Relaxed surfaces of Tl2ZnF8 (C2/m)

Miller indices refer to the conventional cell with roughly a = 9.2 Å, b = 7.0 Å, c = 5.0 Å, beta = 106.2°. A slab's termination, or an adsorbate's site, needn't be the most stable one. Unless it was free, the lattice is the bulk crystal's, which may come from another functional.

A (111) slab (32 F, 8 Tl and 4 Zn atoms), relaxed in r2SCAN+rVV10 with the first 18 atoms held:
44
Lattice="5.7343 0 0 -2.6833 7.7891 0 0 0 26.5603" pbc="T T F"
F 0.032 5.538 11.008
F 2.922 5.916 11.281
Tl 1.332 7.27 11.445
Zn 4.155 4.49 11.681
Tl 1.243 1.71 11.917
F -0.347 3.064 12.081
F 2.543 3.441 12.354
F 2.388 0.002 12.827
F 5.257 0.496 12.964
F -1.578 5.185 13.596
F 1.29 5.679 13.733
F 1.136 2.239 14.206
F 4.026 2.616 14.479
Tl 2.436 3.97 14.643
Zn 5.258 1.19 14.879
Tl -0.337 6.2 15.115
F -1.927 7.554 15.28
F 3.646 0.142 15.553
F -1.103 3.761 7.357
F 1.796 4.302 7.459
F 4.352 1.085 7.806
F 1.438 1.256 7.786
Tl 2.967 2.642 8.318
Zn 0.07 0.029 8.503
F -1.378 6.357 8.524
Tl 0.159 4.851 8.767
F 1.506 6.615 9.143
F 1.328 3.218 9.81
F 4.147 3.735 9.844
F -0.032 0.704 10.383
F 2.857 1.122 10.495
F 0.821 4.559 16.066
F 3.711 4.976 16.177
F -0.469 1.946 16.716
F 2.351 2.462 16.75
F -0.511 6.854 17.417
Tl 3.52 0.83 17.793
F 2.373 7.112 18.037
Zn 3.609 5.651 18.057
Tl 0.711 3.038 18.243
F 2.241 4.424 18.774
F -0.673 4.596 18.755
F 1.883 1.378 19.101
F 4.782 1.92 19.203

A (221) slab (40 F, 10 Tl and 5 Zn atoms), relaxed in r2SCAN+rVV10 with the first 22 atoms held:
55
Lattice="5.7343 0 0 1.9474 11.5405 0 0 0 25.6751" pbc="T T F"
Tl 5.873 4.748 11.099
F 4.663 8.678 11.286
F 5.736 0.137 11.517
F 1.285 2.854 11.5
F 4.284 6.003 11.632
Zn 3.051 7.484 11.643
F 1.818 8.965 11.653
F 2.87 0.574 11.786
F 4.153 3.291 11.769
F 1.439 6.29 11.999
Tl 5.963 10.22 12.186
Tl 1.243 0.691 13.258
F 5.766 4.622 13.445
F 3.052 7.621 13.676
F 4.336 10.338 13.659
F 5.387 1.947 13.791
Zn 4.155 3.428 13.801
F 2.922 4.909 13.812
F 5.921 8.058 13.944
F 7.204 10.775 13.927
F 2.543 2.234 14.158
Tl 1.332 6.164 14.345
F 1.703 5.212 6.644
F 3.771 7.718 7.335
F 6.571 8.539 7.656
Tl 1.902 6.63 8.01
Tl 4.837 8.693 8.957
F 3.27 10.198 9.049
F 1.538 1.432 9.145
F 4.452 1.347 9.194
F 4.575 4.111 9.4
F 5.877 6.748 9.443
Zn 0.125 0.086 9.519
F 1.817 4.64 9.595
F 2.953 7.435 9.689
F 6.127 10.314 9.822
Tl 2.987 2.72 10.004
Tl 4.299 8.203 15.507
F 1.174 0.546 15.656
F 4.185 3.649 15.787
F 5.5 6.284 15.905
Zn 7.141 10.844 15.898
F 1.3 4.01 15.98
F 2.682 6.523 16.032
F 2.571 9.358 16.013
F 4.15 0.833 16.303
F 5.615 9.689 16.289
Tl 2.504 2.178 16.493
Tl 5.484 4.131 17.533
F 3.96 7.92 17.742
F 0.902 2.325 17.956
Zn 2.829 6.448 17.987
F 3.757 2.837 18.152
F 1.3 5.474 18.425
F 4.265 5.379 18.702

A (201) slab (32 F, 8 Tl and 4 Zn atoms), relaxed in r2SCAN+rVV10:
44
Lattice="6.9027 0 0 -3.4513 7.4805 0 0 0 25.1699" pbc="T T F"
F -1.96 7.414 7.246
F 1.96 7.414 7.246
F 3.451 1.862 7.864
Tl 0 7.086 7.978
F 3.451 5.387 8.225
F 0 5.012 8.384
F 0 2.131 8.616
Zn 3.451 3.55 8.603
Tl 3.451 7.44 8.976
F -1.384 7.249 9.791
F 1.384 7.249 9.791
F 2.118 3.734 10.001
F 4.785 3.734 10.001
Tl 0 3.381 10.385
F 0 1.107 10.995
F 3.451 1.743 11.114
F 0 5.335 11.219
Zn 0 7.267 11.299
F 3.451 5.806 11.364
Tl 3.451 3.62 12.083
F -1.317 3.284 12.388
F 1.317 3.284 12.388
F 2.134 0.001 12.782
F 4.769 0.001 12.782
Tl 3.451 7.146 13.087
F 3.451 4.96 13.806
Zn 0 3.499 13.871
F 0 5.431 13.951
F 0 1.542 14.056
F 3.451 2.178 14.174
Tl 0 7.385 14.785
F -2.118 7.032 15.168
F 2.118 7.032 15.168
F -1.384 3.516 15.379
F 1.384 3.516 15.379
Tl 3.451 3.326 16.193
F 3.451 1.154 16.553
Zn 3.451 7.216 16.567
F 0 5.754 16.786
F 3.451 5.378 16.945
Tl 0 3.679 17.192
F 0 1.423 17.306
F 1.96 3.352 17.924
F 4.942 3.352 17.924

A (111) slab (48 F, 12 Tl and 6 Zn atoms), relaxed in r2SCAN+rVV10 with the first 22 atoms held:
66
Lattice="5.7343 0 0 -2.6833 7.7891 0 0 0 32.9566" pbc="T T F"
F -1.578 5.185 13.596
F 1.29 5.679 13.733
F 1.136 2.239 14.206
F 4.026 2.616 14.479
Tl 2.436 3.97 14.643
Zn 5.258 1.19 14.879
Tl -0.337 6.2 15.115
F -1.927 7.554 15.28
F 3.646 0.142 15.553
F 0.809 4.491 16.025
F 3.677 4.985 16.162
F -0.475 1.885 16.795
F 2.394 2.379 16.931
F -0.444 6.729 17.404
F 2.446 7.106 17.677
Tl 3.54 0.671 17.841
Zn 3.679 5.68 18.077
Tl 0.767 2.9 18.313
F -0.823 4.254 18.478
F 2.067 4.632 18.751
F 1.912 1.192 19.223
F 4.781 1.686 19.36
F -1.125 3.725 7.373
F 1.782 4.266 7.487
F 4.31 1.043 7.77
F 1.392 1.283 7.782
Tl 2.958 2.607 8.355
Zn 0.051 0.018 8.47
F -1.378 6.361 8.451
Tl 0.13 4.838 8.755
F 1.521 6.586 9.131
F 1.315 3.231 9.857
F 4.147 3.705 9.876
F -0.063 0.741 10.337
F 2.853 1.126 10.428
F -0.047 5.593 10.941
F 2.983 5.965 11.266
Tl 1.338 7.25 11.399
Zn 4.149 4.491 11.715
Tl 1.232 1.75 11.856
F -0.301 3.136 12.176
F 2.561 3.437 12.375
F 2.389 0.047 12.751
F 5.25 0.519 12.92
F -2.048 6.351 20.036
F 0.814 6.823 20.206
F 0.642 3.434 20.581
F 3.504 3.735 20.781
Tl 1.971 5.121 21.101
Zn 4.788 2.38 21.242
Tl -0.819 7.409 21.557
F 0.22 0.906 21.691
F 3.249 1.278 22.016
F 0.35 5.744 22.529
F 3.266 6.13 22.62
F -0.944 3.166 23.08
F 1.888 3.639 23.1
F 1.682 0.285 23.826
Tl 3.072 2.032 24.202
F 4.58 0.509 24.506
Zn 3.151 6.853 24.487
Tl 0.244 4.264 24.602
F 1.811 5.588 25.174
F -1.108 5.827 25.187
F 1.42 2.605 25.47
F 4.328 3.146 25.583
